Relaxed structures from a DFT study of gaseous NbO(NH2); name: amidooxoniobium

They can include metastable forms and fragments. An ion may have rearranged or come apart. Learned potentials proposed many of the starting structures.

The neutral form of NbO(NH2) (2 H, 1 N, 1 Nb and 1 O atoms, triplet), relaxed in ωB97X-D3(BJ):
5
pbc="F F F"
Nb 0.978 -0.187 -0.867
O 0.252 -1.273 -1.938
N -0.178 0.451 0.619
H -1.186 0.37 0.621
H 0.135 0.639 1.565

The cation of NbO(NH2) (2 H, 1 N, 1 Nb and 1 O atoms, charge +1, doublet), relaxed in ωB97X-D3(BJ):
5
pbc="F F F"
Nb 1.037 -0.416 -0.74
O 0.01 -1.113 -1.824
N -0.095 0.36 0.595
H -1.107 0.288 0.535
H 0.154 0.881 1.433

The anion of NbO(NH2) (2 H, 1 N, 1 Nb and 1 O atoms, charge -1, quartet), relaxed in ωB97X-D3(BJ):
5
pbc="F F F"
Nb 0.926 -0.393 -0.828
O 0.361 -1.237 -2.233
N -0.224 0.389 0.718
H -1.23 0.371 0.823
H 0.167 0.871 1.52
